Relaxed structures: Pn-3m Cu2O(111) on Pmc21 AlGaN2(110) [wurtzite (10-10)]

2 cells of Cu2O(111) on 2 of AlGaN2(110), with [10-1] along [1-10]; the film is strained by +4.7% and −2.0% in the plane and −2.4% along its normal. The learned potential PET-MAD placed the film on the substrate, for up to three pairs of terminations. DFT then relaxed up to 6 Å on each side of the interface, with the rest of the substrate held and the rest of the film rigid, and the same atoms of each slab alone.

The interface (28 Al, 72 Cu, 28 Ga, 56 N and 36 O atoms), relaxed in r2SCAN+rVV10:
220
Lattice="0 6.2776 0 -10.1755 0 0 0 0 51.84" pbc="T T F"
N -9.511 0.733 6.533
N -4.424 0.733 6.533
N -9.578 3.94 6.531
N -4.49 3.94 6.531
Al -7.765 0.768 6.756
Al -2.677 0.768 6.756
Ga -7.784 3.917 6.756
Ga -2.696 3.917 6.756
Ga -10.147 2.321 7.308
Ga -5.059 2.321 7.308
Al -10.155 5.492 7.315
N -6.957 5.51 7.347
Al -5.067 5.492 7.315
N -1.869 5.51 7.347
N -7.013 2.312 7.408
N -1.926 2.312 7.408
N -9.52 2.307 9.229
Al -7.641 2.336 9.248
N -4.433 2.307 9.229
Al -2.553 2.336 9.248
N -9.598 5.511 9.187
Ga -7.652 5.49 9.248
N -4.51 5.511 9.187
Ga -2.564 5.49 9.248
Al -10.162 0.778 10.099
N -6.972 0.804 10.089
Al -5.074 0.778 10.099
N -1.885 0.804 10.089
Ga -10.159 3.901 10.102
N -7.039 3.882 10.125
Ga -5.071 3.901 10.102
N -1.951 3.882 10.125
N -9.595 0.807 11.904
Ga -7.634 0.782 11.919
N -4.507 0.807 11.904
Ga -2.546 0.782 11.919
N -9.52 3.876 11.945
Al -7.632 3.909 11.926
N -4.433 3.876 11.945
Al -2.544 3.909 11.926
Al -5.088 2.348 12.828
Al 0 2.348 12.828
N -6.976 2.38 12.809
N -1.889 2.38 12.809
N -7.051 5.449 12.85
N -1.963 5.449 12.85
Ga -5.09 5.475 12.835
Ga -0.002 5.475 12.835
N -9.595 2.379 14.624
Ga -7.634 2.354 14.639
N -4.507 2.379 14.624
Ga -2.546 2.354 14.639
Al -7.632 5.481 14.646
Al -2.544 5.481 14.646
N -9.52 5.448 14.664
N -4.433 5.448 14.664
Al -5.088 3.92 15.548
Al 0 3.92 15.548
N -6.976 3.952 15.529
N -1.889 3.952 15.529
N -7.051 0.744 15.569
N -1.963 0.744 15.569
Ga -5.09 0.769 15.555
Ga -0.002 0.769 15.555
N -9.595 3.951 17.344
N -4.507 3.951 17.344
N -9.52 0.743 17.384
N -4.433 0.743 17.384
Al -7.632 0.775 17.366
Al -2.544 0.775 17.366
Ga -7.634 3.926 17.359
Ga -2.546 3.926 17.359
N -6.976 5.524 18.249
N -1.889 5.524 18.249
N -7.051 2.316 18.289
Ga -5.09 2.341 18.275
N -1.963 2.316 18.289
Ga -0.002 2.341 18.275
Al -5.088 5.492 18.268
Al 0 5.492 18.268
N -9.524 2.32 20.099
Al -7.631 2.345 20.089
N -4.429 2.321 20.101
Al -2.535 2.348 20.096
N -9.584 5.518 20.063
Ga -7.622 5.497 20.093
N -4.505 5.519 20.061
Ga -2.544 5.5 20.084
N -6.978 0.825 20.97
Al -5.093 0.788 20.961
N -1.889 0.811 20.97
Al -0.004 0.785 20.961
N -7.051 3.879 21.011
Ga -5.1 3.913 20.975
N -1.963 3.9 21.01
Ga -0.011 3.916 20.973
N -9.568 0.815 22.761
Ga -7.612 0.792 22.844
N -4.486 0.818 22.758
Ga -2.531 0.809 22.841
N -9.505 3.892 22.821
Al -7.614 3.914 22.847
N -4.424 3.888 22.82
Al -2.534 3.908 22.845
Al -0.064 2.353 23.548
N -1.861 2.393 23.648
Ga -5.157 5.492 23.56
Ga -0.042 5.494 23.62
Al -5.109 2.349 23.651
N -6.978 2.388 23.723
N -7.01 5.46 23.653
N -1.961 5.464 23.717
O -4.414 2.303 25.3
O -9.494 5.539 25.372
Cu -7.442 2.384 25.561
Cu -2.385 5.465 25.563
Cu -2.549 2.393 25.68
Cu -7.628 5.452 25.705
Cu -4.978 0.712 26.051
Cu -10.087 0.849 26.08
Cu -10.08 3.95 26.1
Cu -4.975 3.89 26.079
O -0.797 2.397 26.431
O -5.867 5.444 26.428
O -7.604 2.355 27.448
O -2.519 5.481 27.452
Cu -8.364 0.785 28.107
Cu -3.285 0.771 28.103
Cu -5.879 2.336 28.138
Cu -8.357 3.936 28.101
Cu -3.276 3.901 28.097
Cu -0.802 2.365 28.241
Cu -5.885 5.474 28.237
Cu -0.795 5.5 28.153
O -4.105 2.337 28.704
O -9.191 5.498 28.706
O -0.842 2.348 30.056
O -5.93 5.487 30.053
Cu -6.722 0.778 30.539
Cu -1.634 0.778 30.537
Cu -9.265 2.348 30.538
Cu -4.177 2.348 30.538
Cu -6.721 3.917 30.537
Cu -1.634 3.917 30.539
Cu -9.265 5.486 30.538
Cu -4.177 5.487 30.538
O -7.516 2.348 31.093
O -2.428 5.486 31.093
O -4.232 2.348 32.373
O -9.319 5.487 32.373
Cu -10.114 0.778 32.928
Cu -5.026 0.778 32.927
Cu -7.569 2.348 32.927
Cu -2.481 2.348 32.927
Cu -10.113 3.917 32.927
Cu -5.026 3.917 32.928
Cu -7.569 5.487 32.927
Cu -2.482 5.486 32.927
O -0.732 2.348 33.482
O -5.82 5.486 33.482
O -7.623 2.348 34.762
O -2.536 5.487 34.762
Cu -8.417 0.778 35.316
Cu -3.33 0.778 35.318
Cu -5.873 2.348 35.317
Cu -0.786 2.348 35.317
Cu -8.418 3.917 35.318
Cu -3.33 3.917 35.316
Cu -5.873 5.486 35.317
Cu -0.785 5.487 35.317
O -4.124 2.348 35.871
O -9.212 5.486 35.871
O -0.84 2.348 37.151
O -5.928 5.487 37.151
Cu -6.722 0.778 37.707
Cu -1.634 0.778 37.705
Cu -9.265 2.348 37.706
Cu -4.177 2.348 37.706
Cu -6.721 3.917 37.705
Cu -1.634 3.917 37.707
Cu -9.265 5.486 37.706
Cu -4.177 5.487 37.706
O -7.516 2.348 38.261
O -2.428 5.486 38.261
O -4.232 2.348 39.541
O -9.319 5.487 39.541
Cu -10.114 0.778 40.096
Cu -5.026 0.778 40.095
Cu -7.569 2.348 40.095
Cu -2.481 2.348 40.095
Cu -10.113 3.917 40.095
Cu -5.026 3.917 40.096
Cu -7.569 5.487 40.095
Cu -2.482 5.486 40.095
O -0.732 2.348 40.65
O -5.82 5.486 40.65
O -7.662 2.339 41.9
O -2.575 5.478 41.9
Cu -3.337 0.839 42.284
Cu -8.425 3.977 42.284
Cu -5.898 2.365 42.406
Cu -0.81 5.503 42.406
Cu -8.476 0.781 42.46
Cu -0.896 2.125 42.481
Cu -3.389 3.919 42.46
Cu -5.984 5.263 42.481
O -4.164 2.349 42.984
O -9.251 5.488 42.984
O -1.085 1.924 44.322
O -6.173 5.062 44.322
Cu -4.512 1.19 44.466
Cu -9.6 4.329 44.466
Cu -1.979 0.353 44.744
Cu -6.896 0.454 44.707
Cu -7.067 3.491 44.744
Cu -1.808 3.593 44.707
Cu -9.462 1.944 44.77
Cu -4.375 5.083 44.77
O -7.746 1.92 45.34
O -2.659 5.059 45.34

The strained slab of Pn-3m Cu2O(111) alone (72 Cu and 36 O atoms), relaxed in r2SCAN+rVV10:
108
Lattice="0 6.2776 0 -10.1755 0 0 0 0 33.6" pbc="T T F"
O -4.002 2.722 6.766
O -9.089 5.086 6.772
Cu -9.88 3.557 7.328
Cu -4.787 4.253 7.325
Cu -9.991 0.267 7.394
Cu -4.901 1.264 7.391
Cu -2.322 2.405 7.362
Cu -7.408 5.404 7.366
Cu -6.845 3.037 7.635
Cu -1.767 4.769 7.644
O -0.558 1.952 7.731
O -5.643 5.857 7.73
O -7.633 2.142 9.118
O -2.543 5.678 9.124
Cu -8.38 0.559 9.637
Cu -3.295 0.982 9.639
Cu -0.69 2.138 9.587
Cu -5.776 5.678 9.587
Cu -8.452 3.68 9.731
Cu -3.366 4.14 9.733
Cu -5.909 2.259 9.806
Cu -0.819 5.561 9.807
O -4.125 2.524 10.206
O -9.21 5.295 10.206
O -0.843 2.344 11.425
O -5.931 5.475 11.426
Cu -6.726 0.77 12.014
Cu -1.637 0.77 12.013
Cu -9.268 2.34 12.013
Cu -4.181 2.34 12.013
Cu -6.725 3.909 12.013
Cu -1.638 3.909 12.014
Cu -9.269 5.479 12.013
Cu -4.181 5.479 12.013
O -7.519 2.34 12.568
O -2.432 5.479 12.568
O -4.236 2.34 13.848
O -9.323 5.479 13.848
Cu -10.118 0.77 14.404
Cu -5.029 0.77 14.402
Cu -7.573 2.34 14.403
Cu -2.485 2.34 14.403
Cu -10.117 3.909 14.402
Cu -5.03 3.909 14.404
Cu -7.573 5.479 14.403
Cu -2.485 5.479 14.403
O -0.736 2.34 14.957
O -5.824 5.479 14.957
O -7.627 2.34 16.237
O -2.54 5.479 16.237
Cu -8.421 0.77 16.791
Cu -3.334 0.77 16.793
Cu -5.877 2.34 16.792
Cu -0.789 2.34 16.792
Cu -8.422 3.909 16.793
Cu -3.333 3.909 16.791
Cu -5.877 5.479 16.792
Cu -0.789 5.479 16.792
O -4.128 2.34 17.347
O -9.215 5.479 17.347
O -0.844 2.34 18.627
O -5.931 5.479 18.627
Cu -6.726 0.77 19.182
Cu -1.637 0.77 19.181
Cu -9.268 2.34 19.181
Cu -4.181 2.34 19.181
Cu -6.725 3.909 19.181
Cu -1.638 3.909 19.182
Cu -9.269 5.479 19.181
Cu -4.181 5.479 19.181
O -7.519 2.34 19.736
O -2.432 5.479 19.736
O -4.236 2.34 21.016
O -9.323 5.479 21.016
Cu -10.118 0.77 21.572
Cu -5.029 0.77 21.57
Cu -7.573 2.34 21.571
Cu -2.485 2.34 21.57
Cu -10.117 3.909 21.57
Cu -5.03 3.909 21.572
Cu -7.573 5.479 21.57
Cu -2.485 5.479 21.571
O -0.736 2.34 22.125
O -5.824 5.479 22.125
O -7.666 2.331 23.375
O -2.578 5.47 23.375
Cu -3.341 0.831 23.759
Cu -8.429 3.97 23.759
Cu -8.48 0.773 23.936
Cu -5.902 2.357 23.881
Cu -3.393 3.912 23.936
Cu -0.814 5.496 23.881
Cu -0.9 2.117 23.957
Cu -5.987 5.256 23.957
O -4.167 2.342 24.46
O -9.255 5.48 24.46
O -1.089 1.916 25.797
O -6.177 5.055 25.797
Cu -4.516 1.183 25.942
Cu -9.604 4.322 25.942
Cu -1.983 0.345 26.219
Cu -6.9 0.446 26.182
Cu -9.466 1.936 26.245
Cu -7.071 3.484 26.219
Cu -1.812 3.585 26.182
Cu -4.378 5.075 26.245
O -7.75 1.913 26.815
O -2.662 5.051 26.815
